Relaxed surfaces of Cs4Sb3Bi (P21)

Miller indices refer to the conventional cell with roughly a = 7.5 Å, b = 13.5 Å, c = 7.8 Å, beta = 90.0°. A slab's termination, or an adsorbate's site, needn't be the most stable one. Unless it was free, the lattice is the bulk crystal's, which may come from another functional.

A (010) slab (2 Bi, 8 Cs and 6 Sb atoms), relaxed in r2SCAN with the first 6 atoms held:
16
Lattice="7.533 0 0 -0.0119 7.7571 0 0 0 28.9396" pbc="T T F"
Cs 1.194 4.73 12.187
Bi 3.206 1.376 12.659
Cs 6.977 1.294 14.014
Cs 4.334 5.11 14.925
Sb 0.554 5.231 16.292
Cs 2.573 0.78 16.718
Cs 3.056 2.897 8.397
Sb 6.927 2.548 9.585
Cs 5.131 6.987 10.021
Sb 1.212 0.54 10.6
Sb 5.031 3.436 11.54
Sb 6.332 7.25 17.352
Sb 2.448 4.351 18.286
Cs 6.121 3.036 18.803
Bi 4.357 6.381 19.382
Cs 0.673 6.715 20.553

A (001) slab (4 Bi, 16 Cs and 12 Sb atoms), relaxed in r2SCAN with the first 16 atoms held:
32
Lattice="7.533 0 0 0 13.4709 0 0 0 33.4544" pbc="T T F"
Sb 2.502 2.975 13.322
Cs 1.194 9.009 13.701
Cs 4.334 6.271 14.08
Sb 0.554 4.904 14.201
Cs 0.544 0.447 15.433
Bi 4.315 1.802 15.351
Cs 4.948 11.214 15.947
Sb 6.348 3.805 16.198
Sb 1.162 10.541 17.256
Cs 2.561 4.478 17.507
Cs 6.965 7.182 18.022
Bi 3.194 8.537 18.104
Sb 6.955 11.64 19.254
Cs 3.175 13.006 19.374
Cs 6.315 2.273 19.754
Sb 5.007 9.711 20.132
Cs 5.106 11.032 8.265
Sb 1.237 10.578 9.48
Cs 7.116 7.203 10.331
Bi 3.242 8.561 10.404
Sb 6.971 11.66 11.492
Cs 3.125 12.88 11.832
Cs 6.355 2.272 12.081
Sb 5.088 9.678 12.422
Sb 2.421 2.943 21.032
Cs 1.154 9.008 21.373
Cs 4.385 6.144 21.622
Sb 0.538 4.924 21.962
Cs 0.393 0.468 23.123
Bi 4.267 1.825 23.05
Sb 6.273 3.843 23.975
Cs 2.403 4.297 25.189

A (010) slab (4 Bi, 16 Cs and 12 Sb atoms), relaxed in r2SCAN with the first 12 atoms held:
32
Lattice="7.7571 0 0 0.0231 15.0659 0 0 0 29.8509" pbc="T T F"
Sb 3.409 2.508 12.397
Sb 3.421 10.041 12.397
Cs 4.74 6.332 13.099
Cs 4.752 13.865 13.099
Bi 1.383 4.325 13.57
Bi 1.395 11.858 13.57
Cs 1.295 0.554 14.925
Cs 1.307 8.087 14.925
Cs 5.115 3.191 15.837
Cs 5.126 10.724 15.837
Sb 5.241 6.971 17.203
Sb 5.253 14.504 17.203
Cs 6.242 7.192 8.474
Cs 2.615 4.198 9.148
Cs 2.905 12.05 9.218
Sb 2.524 8.13 10.383
Sb 2.52 0.57 10.484
Cs 6.937 2.311 10.977
Cs 7.061 10.103 11.132
Sb 0.544 6.299 11.487
Sb 0.555 13.824 11.503
Cs 0.824 12.495 17.683
Cs 0.83 5.15 17.93
Sb 7.287 1.18 18.235
Sb 7.257 8.775 18.24
Sb 4.487 5.039 19.19
Sb 4.356 12.599 19.178
Cs 3.048 1.411 19.754
Cs 3.11 8.612 20.104
Bi 6.443 3.141 20.281
Bi 6.339 10.678 20.252
Cs 6.733 14.366 21.471

A (011) slab (4 Bi, 16 Cs and 12 Sb atoms), relaxed in r2SCAN with the first 14 atoms held:
32
Lattice="7.533 0 0 -0.0119 15.5447 0 0 0 28.9777" pbc="T T F"
Cs 6.977 6.87 12
Sb 6.359 3.034 12.105
Bi 4.327 0.874 12.37
Sb 5.019 10.114 12.567
Cs 2.573 4.27 12.903
Cs 0.544 15.286 13.117
Cs 1.194 10.168 14.066
Cs 4.948 13.199 14.912
Cs 4.334 7.984 15.761
Cs 6.327 3.481 15.95
Sb 1.162 13.269 16.382
Sb 0.554 6.86 16.547
Sb 2.502 4.75 16.748
Cs 3.187 0.918 16.988
Cs 5.064 9.357 8.3
Cs 4.271 4.109 9.082
Cs 6.349 15.258 9.235
Sb 1.18 9.454 9.577
Sb 0.564 2.994 9.849
Sb 2.52 0.88 9.989
Cs 3.092 12.631 10.475
Sb 6.946 11.378 10.835
Bi 3.189 8.119 11.338
Sb 6.94 15.202 17.594
Bi 3.166 11.956 18.153
Cs 6.856 10.704 18.493
Sb 6.349 6.894 18.867
Bi 4.305 4.732 19.074
Sb 5.031 13.967 19.372
Cs 2.576 8.047 19.626
Cs 0.461 3.601 19.775
Cs 1.312 14.124 20.634

A (021) slab (6 Bi, 24 Cs and 18 Sb atoms), relaxed in r2SCAN with the first 30 atoms held:
48
Lattice="7.533 0 0 -0.0238 20.5464 0 0 0 34.4068" pbc="T T F"
Bi 4.327 0.142 12.398
Sb 6.955 15.396 12.614
Cs 4.334 7.97 13.276
Cs 0.533 19.862 13.475
Bi 3.194 12.494 14.203
Sb 0.554 7.165 14.387
Sb 5.007 14.795 14.647
Cs 6.327 3.776 14.928
Cs 6.965 11.543 15.172
Sb 2.502 5.237 15.267
Cs 4.936 18.477 15.853
Cs 1.182 15.336 16.045
Sb 6.348 7.953 16.526
Cs 3.187 1.694 16.747
Cs 2.561 9.382 16.876
Sb 1.15 19.025 17.22
Bi 4.315 5.999 17.483
Sb 6.967 0.707 17.7
Cs 4.322 13.827 18.362
Cs 0.544 5.173 18.56
Bi 3.182 18.351 19.288
Sb 0.542 13.022 19.472
Sb 5.019 0.106 19.732
Cs 6.315 9.633 20.014
Cs 6.953 17.4 20.258
Sb 2.49 11.094 20.353
Cs 4.948 3.788 20.939
Cs 1.194 0.646 21.131
Sb 6.336 13.81 21.612
Cs 3.175 7.551 21.833
Cs 4.4 1.75 8.177
Sb 0.582 1.226 9.312
Cs 6.349 18.471 9.891
Sb 2.475 19.814 10.189
Cs 5.059 12.653 10.91
Sb 6.32 2.117 11.381
Cs 2.395 3.494 11.801
Cs 3.087 16.439 11.852
Sb 1.186 13.153 12.079
Cs 2.588 15.14 21.97
Sb 1.156 4.367 22.326
Bi 4.294 11.839 22.552
Sb 6.932 6.611 22.791
Cs 0.443 11.021 23.572
Bi 3.146 3.823 24.464
Sb 5.041 6.107 24.916
Cs 6.807 2.814 25.172
Cs 1.329 6.746 26.014
